Relaxed structures from a DFT study of one Nb atom on free-standing pristine monolayer GaSe

They can include metastable forms and reference structures, such as a clean host or a free molecule. Learned potentials proposed many of the starting structures, and made any amorphous part.

A slab (Ga32NbSe32, net moment 1 μB), relaxed in r2SCAN+rVV10:
65
Lattice="15.0029 0 0 -7.5014 12.9929 0 0 0 19" pbc="T T F"
Se 2.015 0.968 6.672
Se -0.031 4.511 6.675
Se 13.023 1.023 6.761
Se 9.351 7.565 7.032
Se 0.003 10.831 7.034
Se 5.61 1.086 7.139
Se 9.386 1.089 7.114
Se 7.475 4.331 7.052
Se 11.252 4.321 7.141
Se -1.886 7.579 7.11
Se 1.869 7.566 7.138
Se 5.612 7.558 7.052
Se -3.758 10.821 7.11
Se 3.759 10.834 7.113
Se 7.492 10.834 7.141
Se 3.692 4.298 7.18
Ga 0.045 2.192 7.481
Ga 3.605 2.078 8.218
Ga 11.341 2.113 8.207
Ga 7.5 2.186 8.241
Ga 1.727 5.334 8.218
Ga -1.792 5.367 8.186
Ga 5.614 5.408 8.247
Ga 9.337 5.419 8.23
Ga -3.794 8.639 8.217
Ga 7.485 8.625 8.229
Ga -0.006 8.695 8.24
Ga 3.767 8.652 8.24
Ga -1.851 11.891 8.24
Ga 1.855 11.899 8.241
Ga -5.626 12.008 8.185
Ga 5.624 12.015 8.207
Ga 0.432 2.411 9.768
Ga -3.792 8.641 10.624
Ga 3.594 2.089 10.693
Ga 11.326 2.108 10.667
Ga 7.501 2.18 10.652
Ga 1.73 5.316 10.692
Ga -1.802 5.387 10.667
Ga 5.617 5.409 10.676
Ga 9.339 5.419 10.659
Ga 7.487 8.629 10.658
Ga 0.003 8.694 10.666
Ga 3.762 8.655 10.651
Ga -1.847 11.898 10.667
Ga 1.855 11.9 10.673
Ga -5.614 11.993 10.666
Ga 5.612 12.004 10.667
Se 11.266 4.319 11.737
Se 7.497 10.848 11.736
Se 5.639 1.09 11.77
Se 9.375 1.096 11.789
Se 3.694 4.299 11.757
Se 7.488 4.327 11.845
Se -1.91 7.594 11.761
Se 1.887 7.588 11.768
Se 5.615 7.571 11.845
Se 9.363 7.573 11.837
Se -3.757 10.793 11.761
Se 3.76 10.82 11.788
Se 0 10.828 11.87
Nb 0.087 2.219 12.124
Se 12.891 0.946 12.199
Se 2.203 0.838 12.328
Se -0.05 4.742 12.327

A slab (Ga32NbSe32, net moment 3 μB), relaxed in r2SCAN+rVV10:
65
Lattice="15.0029 0 0 -7.5014 12.9929 0 0 0 19" pbc="T T F"
Se 5.64 1.097 6.231
Se 9.377 1.084 6.2
Se 13.111 1.093 6.202
Se 3.769 4.34 6.231
Se 7.52 4.343 6.227
Se 0.018 4.361 6.194
Se 11.275 4.357 6.194
Se -1.853 7.594 6.217
Se 1.895 7.591 6.227
Se 5.629 7.582 6.206
Se 9.406 7.59 6.2
Se -3.717 10.83 6.192
Se 0.019 10.841 6.227
Se 3.767 10.838 6.238
Se 7.499 10.815 6.201
Se 1.885 1.091 6.259
Ga -0.031 2.193 7.334
Ga -5.618 11.873 7.332
Ga 3.771 2.179 7.383
Ga 7.529 2.176 7.383
Ga 11.235 2.195 7.382
Ga -1.861 5.427 7.368
Ga 1.889 5.424 7.378
Ga 5.649 5.432 7.384
Ga 9.406 5.431 7.368
Ga 7.517 8.643 7.383
Ga -3.732 8.671 7.368
Ga 0.017 8.673 7.38
Ga 3.773 8.668 7.383
Ga -1.861 11.919 7.377
Ga 1.891 11.93 7.382
Ga 5.65 11.928 7.381
Ga -0.036 2.225 9.764
Ga 3.876 2.24 9.817
Ga 7.548 2.18 9.816
Ga 11.289 2.162 9.827
Ga -1.862 5.425 9.804
Ga 1.893 5.428 9.812
Ga 5.662 5.447 9.817
Ga 9.407 5.429 9.8
Ga -3.733 8.668 9.804
Ga 0.019 8.674 9.81
Ga 3.779 8.67 9.815
Ga 7.518 8.694 9.828
Ga -5.593 11.849 9.76
Ga -1.856 11.92 9.811
Ga 1.895 11.934 9.814
Ga 5.664 11.935 9.826
Se 1.887 1.088 10.817
Se 5.667 1.089 10.992
Se 9.398 1.096 10.988
Se 0.018 4.346 10.977
Se 7.531 4.348 10.965
Se 11.273 4.345 10.965
Se 3.776 4.366 10.993
Se -1.858 7.59 10.963
Se 1.896 7.592 10.97
Se 5.647 7.593 10.987
Se 9.4 7.59 10.964
Se -3.729 10.836 10.977
Se 0.02 10.841 10.969
Se 3.775 10.844 10.964
Se 13.251 1.064 11.084
Se 7.546 10.935 11.075
Nb 0.388 0.226 12.808

A slab (Ga32NbSe32, net moment 3 μB), relaxed in r2SCAN+rVV10:
65
Lattice="15.0029 0 0 -7.5014 12.9929 0 0 0 19" pbc="T T F"
Se -3.69 10.787 6.042
Se 3.688 10.788 6.042
Se 1.886 1.107 6.128
Se 13.114 1.106 6.128
Se -0.001 10.81 6.125
Se 7.5 10.864 6.062
Se 5.635 1.109 6.167
Se 9.366 1.109 6.167
Se -0.001 4.312 6.174
Se 3.773 4.355 6.214
Se 7.5 4.376 6.193
Se 11.227 4.355 6.214
Se -1.874 7.552 6.154
Se 1.871 7.552 6.153
Se 5.668 7.639 6.274
Se 9.333 7.639 6.274
Ga -5.569 11.884 7.175
Ga 5.567 11.884 7.176
Ga -0.001 2.144 7.313
Ga 3.741 2.166 7.31
Ga 7.5 2.209 7.335
Ga 11.259 2.166 7.31
Ga -1.869 5.408 7.339
Ga 1.865 5.408 7.339
Ga -0.001 8.645 7.302
Ga -3.722 8.675 7.323
Ga 3.719 8.675 7.322
Ga -1.876 11.902 7.262
Ga 1.873 11.902 7.262
Ga 5.643 5.458 7.386
Ga 9.357 5.458 7.386
Ga 7.5 8.816 7.494
Ga -5.504 11.606 9.592
Ga 5.5 11.606 9.593
Ga 3.787 2.142 9.748
Ga 11.213 2.142 9.748
Ga -0.001 2.158 9.749
Ga -0.001 8.633 9.738
Ga -1.842 11.902 9.692
Ga 1.839 11.903 9.692
Ga 7.5 2.229 9.769
Ga -1.87 5.391 9.769
Ga 1.867 5.391 9.769
Ga 5.656 5.512 9.813
Ga 9.344 5.512 9.813
Ga -3.716 8.645 9.761
Ga 3.712 8.645 9.761
Ga 7.5 9.303 9.957
Se 1.809 0.974 10.932
Se 13.191 0.974 10.932
Se 5.643 1.066 10.899
Se 9.357 1.066 10.899
Se -0.002 4.295 10.934
Se 3.753 4.314 10.915
Se 11.247 4.314 10.915
Se 1.856 7.55 10.925
Se -1.859 7.55 10.925
Se 5.661 7.726 10.9
Se 9.339 7.725 10.9
Se -3.645 10.82 10.907
Se -0.002 10.817 10.87
Se 3.642 10.819 10.907
Se 7.5 4.374 10.974
Nb 7.5 11.928 11.198
Se 7.501 10.468 12.959

A slab (Ga32NbSe32, net moment 3 μB), relaxed in r2SCAN+rVV10:
65
Lattice="15.0029 0 0 -7.5014 12.9929 0 0 0 19" pbc="T T F"
Se 12.982 1.14 6.751
Se 7.479 10.674 6.751
Se 1.913 1.106 6.976
Se 9.325 1.076 7.198
Se 7.478 4.318 7.184
Se 11.234 4.341 7.213
Se 5.594 7.539 7.197
Se -1.877 7.579 7.217
Se 1.853 7.571 7.219
Se 9.376 7.559 7.211
Se -0.019 10.814 7.219
Se 5.586 1.078 7.274
Se 3.725 4.3 7.275
Se -0.02 4.236 7.363
Se -3.845 10.86 7.364
Se 3.856 10.889 7.394
Ga 6.019 12.138 8.147
Ga -0.122 1.843 8.225
Ga 11.301 2.104 8.239
Ga 7.472 8.736 8.238
Ga -5.968 11.969 8.224
Ga 3.642 2.104 8.391
Ga 7.48 2.175 8.377
Ga -1.894 5.408 8.371
Ga 1.857 5.404 8.398
Ga 5.623 5.392 8.376
Ga 9.344 5.396 8.358
Ga -3.766 8.65 8.371
Ga -0.009 8.658 8.383
Ga 3.75 8.655 8.356
Ga -1.894 11.901 8.398
Ga 1.869 11.914 8.356
Nb 0.074 0.046 10.27
Ga 11.318 2.126 10.706
Ga 7.499 8.74 10.705
Ga 7.51 2.193 10.803
Ga 5.653 5.409 10.802
Ga 9.351 5.401 10.782
Ga -1.925 5.461 10.792
Ga 1.93 5.479 10.821
Ga -3.736 8.598 10.791
Ga 3.745 8.587 10.773
Ga 0.002 8.665 10.826
Ga 5.448 11.811 10.807
Ga -1.793 11.927 10.821
Ga 1.805 11.944 10.774
Ga 3.698 2.136 10.856
Ga 0.096 2.431 10.981
Ga -5.351 11.864 10.978
Se 9.411 1.109 11.916
Se 11.241 4.296 11.902
Se 5.664 7.598 11.915
Se 9.339 7.589 11.903
Se 3.672 10.783 11.925
Se 5.646 1.097 11.967
Se 13.119 1.105 12.03
Se 3.771 4.343 11.967
Se 7.507 4.336 11.995
Se 0 4.509 12.039
Se -1.876 7.58 12.008
Se 1.885 7.606 12.018
Se -3.599 10.741 12.036
Se 0.026 10.824 12.019
Se 7.515 10.811 12.026
Se 1.948 1.125 12.249

A slab (Ga32NbSe32, net moment 3 μB), relaxed in r2SCAN+rVV10:
65
Lattice="15.0029 0 0 -7.5014 12.9929 0 0 0 19" pbc="T T F"
Se 7.506 10.849 6.547
Se -3.66 10.797 6.991
Se 3.665 10.795 7.008
Se 1.899 1.136 7.05
Se 5.629 1.082 7.134
Se 9.37 1.082 7.129
Se 13.103 1.117 7.086
Se -0.004 4.307 7.148
Se 3.758 4.331 7.133
Se 7.499 4.33 7.12
Se 11.241 4.33 7.121
Se -1.886 7.571 7.144
Se 1.876 7.57 7.143
Se 5.6 7.562 7.1
Se 9.388 7.566 7.117
Se 0 10.829 7.153
Ga 7.485 8.799 8.048
Ga 5.626 11.831 7.984
Ga -5.609 11.861 7.952
Ga 0.004 2.121 8.28
Ga 3.751 2.164 8.284
Ga 7.5 2.171 8.285
Ga 11.243 2.168 8.284
Ga -1.886 5.401 8.286
Ga 1.876 5.403 8.289
Ga 5.633 5.418 8.286
Ga 9.369 5.412 8.285
Ga -0.004 8.649 8.29
Ga -3.767 8.695 8.278
Ga 3.761 8.686 8.28
Ga -1.891 11.906 8.282
Ga 1.888 11.909 8.283
Nb 7.525 10.941 9.5
Ga 0.004 2.12 10.723
Ga 3.752 2.164 10.717
Ga 7.501 2.171 10.713
Ga 11.243 2.167 10.715
Ga -1.886 5.401 10.712
Ga 1.875 5.402 10.714
Ga 5.633 5.418 10.714
Ga 9.369 5.412 10.713
Ga -0.004 8.648 10.713
Ga -3.767 8.694 10.72
Ga 3.76 8.685 10.722
Ga -1.891 11.906 10.718
Ga 1.888 11.908 10.718
Ga 7.483 8.799 10.951
Ga 5.624 11.828 11.017
Ga -5.609 11.862 11.048
Se -0.001 10.829 11.848
Se 5.63 1.082 11.866
Se 9.37 1.082 11.87
Se 13.102 1.115 11.914
Se -0.005 4.307 11.854
Se 3.759 4.331 11.869
Se 7.499 4.33 11.878
Se 11.241 4.329 11.877
Se -1.887 7.571 11.856
Se 1.876 7.569 11.86
Se 5.6 7.562 11.902
Se 9.388 7.565 11.88
Se 1.9 1.136 11.951
Se -3.66 10.796 12.008
Se 3.664 10.795 11.994
Se 7.506 10.849 12.453

A slab (Ga32NbSe32, net moment 3 μB), relaxed in r2SCAN+rVV10:
65
Lattice="15.0029 0 0 -7.5014 12.9929 0 0 0 19" pbc="T T F"
Se 2.082 1.236 6.524
Se 12.918 1.236 6.525
Se 5.662 1.103 7.125
Se 9.337 1.104 7.125
Se 3.804 4.448 7.104
Se 7.5 4.4 7.139
Se 11.195 4.448 7.104
Se -0.002 10.826 7.129
Se -0.002 4.216 7.247
Se -1.891 7.62 7.168
Se 1.887 7.62 7.167
Se -3.759 10.867 7.239
Se 3.756 10.867 7.24
Se 5.694 7.709 7.305
Se 9.305 7.709 7.305
Se 7.5 11.047 7.577
Ga -0.002 1.683 7.86
Ga 3.687 2.207 8.094
Ga 11.312 2.207 8.095
Ga -5.46 12.368 8.204
Ga 5.457 12.367 8.204
Ga 7.5 2.225 8.284
Ga -1.876 5.412 8.26
Ga 1.873 5.412 8.26
Ga 5.653 5.477 8.34
Ga 9.346 5.476 8.34
Ga -0.002 8.676 8.319
Ga -1.843 11.936 8.295
Ga 1.839 11.936 8.295
Ga -3.752 8.694 8.397
Ga 3.749 8.694 8.397
Ga 7.5 8.792 8.603
Nb 7.5 12.831 9.838
Ga 3.65 2.079 10.568
Ga 11.348 2.079 10.568
Ga -0.002 2.287 10.587
Ga 7.499 2.179 10.705
Ga -1.921 5.42 10.677
Ga 1.918 5.42 10.677
Ga -1.845 11.9 10.72
Ga 1.841 11.9 10.72
Ga 5.624 5.367 10.765
Ga 9.375 5.367 10.766
Ga -3.722 8.586 10.824
Ga -0.002 8.647 10.758
Ga 3.719 8.586 10.824
Ga 7.499 8.623 11.045
Ga -5.617 11.575 11.023
Ga 5.613 11.577 11.023
Se 1.829 1.003 11.844
Se 13.17 1.003 11.845
Se 5.573 1.096 11.793
Se 9.426 1.096 11.793
Se 3.721 4.225 11.812
Se 11.279 4.225 11.813
Se -0.002 4.324 11.783
Se 7.5 4.296 11.935
Se -1.838 7.515 11.944
Se 1.835 7.515 11.944
Se -0.002 10.821 11.924
Se 5.558 7.475 12.02
Se 9.441 7.476 12.019
Se -3.615 10.743 12.007
Se 3.612 10.743 12.005
Se 7.499 10.598 12.476

A slab (Ga32NbSe32, net moment 3 μB), relaxed in r2SCAN+rVV10:
65
Lattice="15.0029 0 0 -7.5014 12.9929 0 0 0 19" pbc="T T F"
Se 7.522 10.461 6.467
Se 2.012 1.207 7.014
Se 9.454 7.466 7.215
Se 3.7 10.756 7.213
Se 5.673 1.103 7.35
Se 3.778 4.299 7.35
Se 7.548 4.288 7.285
Se 11.31 4.255 7.329
Se 5.579 7.504 7.272
Se -1.872 7.577 7.294
Se 1.84 7.553 7.281
Se 9.467 1.058 7.388
Se -0.016 10.837 7.351
Se -3.903 10.904 7.409
Se 0.015 4.3 7.475
Se 13.256 0.983 7.665
Ga 5.912 11.395 8.079
Ga -6.123 11.97 8.114
Ga 7.554 8.685 8.153
Ga 3.717 8.629 8.419
Ga -3.779 8.68 8.405
Ga 0.296 2.106 8.48
Ga 3.742 2.112 8.489
Ga 7.563 2.158 8.498
Ga -1.906 5.434 8.51
Ga 1.935 5.433 8.491
Ga 5.675 5.37 8.451
Ga 9.421 5.358 8.453
Ga -0.013 8.654 8.468
Ga -1.936 11.926 8.47
Ga 1.916 11.875 8.505
Ga 11.3 2.156 8.602
Nb 7.051 12.81 9.891
Ga 7.511 8.822 10.633
Ga -3.803 8.706 10.824
Ga 7.562 2.198 10.926
Ga 5.69 5.443 10.863
Ga 9.386 5.438 10.885
Ga -1.927 5.471 10.93
Ga 1.926 5.455 10.904
Ga 3.68 8.62 10.866
Ga -0.04 8.668 10.903
Ga 1.792 11.898 10.949
Ga -1.917 11.973 10.881
Ga 3.767 2.212 10.975
Ga 11.302 2.223 11.018
Ga 5.16 11.696 11.025
Ga -5.679 12.29 11.036
Ga 0.242 2.164 11.158
Se 5.687 7.67 11.88
Se 9.296 7.66 11.921
Se -3.869 10.924 11.933
Se 0.014 4.407 12.023
Se 7.385 10.868 11.984
Se 5.681 1.125 12.065
Se 9.412 1.074 12.108
Se 13.206 1.142 12.12
Se 3.823 4.417 12.057
Se 7.534 4.366 12.078
Se 11.238 4.403 12.141
Se -1.939 7.649 12.067
Se 1.836 7.579 12.085
Se -0.103 10.836 12.069
Se 3.484 10.672 12.279
Se 2.091 1.335 12.533

A slab (Ga32NbSe32, net moment 3 μB), relaxed in r2SCAN+rVV10:
65
Lattice="15.0029 0 0 -7.5014 12.9929 0 0 0 19" pbc="T T F"
Se 2.043 1.018 6.672
Se 12.956 1.019 6.677
Se -0.001 4.45 6.764
Se 7.501 4.359 7.031
Se 5.637 7.601 7.05
Se -0.002 10.823 7.034
Se 5.627 1.091 7.109
Se 9.371 1.091 7.11
Se 3.741 4.336 7.14
Se 11.261 4.336 7.141
Se -1.876 7.568 7.113
Se 1.873 7.568 7.111
Se 9.364 7.601 7.052
Se -3.763 10.839 7.139
Se 3.759 10.838 7.137
Se 7.501 10.893 7.178
Ga -0.001 2.111 7.485
Ga 3.665 2.116 8.184
Ga 11.332 2.117 8.187
Ga 7.498 2.213 8.216
Ga -1.786 5.362 8.208
Ga 1.784 5.363 8.206
Ga 5.65 5.445 8.228
Ga 9.351 5.444 8.229
Ga -3.77 8.653 8.241
Ga -0.001 8.684 8.24
Ga 3.767 8.651 8.239
Ga 7.5 8.674 8.246
Ga -1.848 11.898 8.239
Ga 1.844 11.898 8.239
Ga -5.626 12.08 8.22
Ga 5.621 12.076 8.217
Ga -0.005 1.656 9.772
Ga 7.496 2.212 10.623
Ga 3.762 8.654 10.65
Ga 3.684 2.115 10.664
Ga 11.31 2.116 10.667
Ga -1.79 5.377 10.668
Ga 1.79 5.379 10.666
Ga 5.648 5.443 10.657
Ga 9.353 5.442 10.658
Ga -3.763 8.653 10.652
Ga -0.001 8.684 10.672
Ga 7.5 8.672 10.674
Ga -1.851 11.89 10.666
Ga 1.851 11.891 10.666
Ga -5.635 12.081 10.694
Ga 5.643 12.087 10.692
Se 3.732 4.325 11.736
Se 11.268 4.325 11.739
Se 5.649 1.105 11.759
Se 9.343 1.105 11.759
Se 7.5 4.346 11.836
Se -1.887 7.573 11.789
Se 1.886 7.574 11.788
Se 5.627 7.592 11.843
Se 9.373 7.592 11.844
Se -3.748 10.81 11.771
Se 3.751 10.812 11.766
Se 7.503 10.891 11.757
Se 0 10.826 11.869
Nb -0.009 2.064 12.127
Se 0.001 4.602 12.198
Se 2.247 0.922 12.325
Se 12.74 0.92 12.328
